Relaxed crystal structures

Bi2Sb (P-3m1), relaxed in r2SCAN+rVV10:
{"group": "P-3m1", "cell": {"a": 4.463, "c": 11.808}, "sites": [["Bi", "2d", "1/3", "2/3", 0.8952], ["Bi", "2d", "1/3", "2/3", 0.4305], ["Sb", "2c", 0, 0, 0.2353]]}

NaBi2 (C2/m), relaxed in r2SCAN+rVV10:
{"group": "C2/m", "cell": {"a": 13.614, "b": 4.452, "c": 6.577, "beta": 92.24}, "sites": [["Bi", "4i", 0.0293, 0, 0.2789], ["Bi", "4i", 0.18, 0.5, 0.3443], ["Na", "4i", 0.3441, 0, 0.1511]]}

Bi2Sb (R-3m), relaxed in r2SCAN+rVV10:
{"group": "R-3m", "cell": {"a": 4.391, "c": 37.594}, "sites": [["Bi", "6c", 0, 0, 0.2057], ["Bi", "6c", 0, 0, 0.3556], ["Sb", "6c", 0, 0, 0.0852]]}

Bi2As (C2/m), relaxed in r2SCAN+rVV10:
{"group": "C2/m", "cell": {"a": 8.151, "b": 4.282, "c": 10.623, "beta": 93.68}, "sites": [["Bi", "4i", 0.146, 0, 0.099], ["Bi", "4i", 0.3121, 0.5, 0.4129], ["As", "4i", 0.0356, 0.5, 0.2436]]}

Bi2I (Cmcm), relaxed in r2SCAN+rVV10:
{"group": "Cmcm", "cell": {"a": 4.371, "b": 17.191, "c": 6.185}, "sites": [["Bi", "4c", 0, 0.0174, 0.25], ["Bi", "4c", 0, 0.6401, 0.25], ["I", "4c", 0, 0.3248, 0.25]]}

SnBi2 (R-3m), relaxed in r2SCAN+rVV10:
{"group": "R-3m", "cell": {"a": 4.535, "c": 36.364}, "sites": [["Bi", "6c", 0, 0, 0.4089], ["Bi", "6c", 0, 0, 0.1886], ["Sn", "6c", 0, 0, 0.0387]]}

InBi2 (C2/m), relaxed in r2SCAN+rVV10:
{"group": "C2/m", "cell": {"a": 13.325, "b": 4.411, "c": 6.446, "beta": 93.94}, "sites": [["Bi", "4i", 0.0032, 0, 0.2419], ["Bi", "4i", 0.1765, 0.5, 0.3004], ["In", "4i", 0.3347, 0, 0.1913]]}

Bi2Sb (C2/m), relaxed in r2SCAN+rVV10:
{"group": "I2/m", "cell": {"a": 14.167, "b": 4.457, "c": 6.481, "beta": 85.59}, "sites": [["Bi", "4i", 0.3239, 0, 0.23], ["Bi", "4i", 0.5187, 0.5, 0.2627], ["Sb", "4i", 0.6608, 0, 0.2331]]}

LiBi2 (C2/m), relaxed in r2SCAN+rVV10:
{"group": "C2/m", "cell": {"a": 12.33, "b": 4.473, "c": 6.35, "beta": 95.07}, "sites": [["Bi", "4i", 0.0064, 0, 0.2415], ["Bi", "4i", 0.1741, 0.5, 0.3314], ["Li", "4i", 0.3106, 0, 0.1557]]}
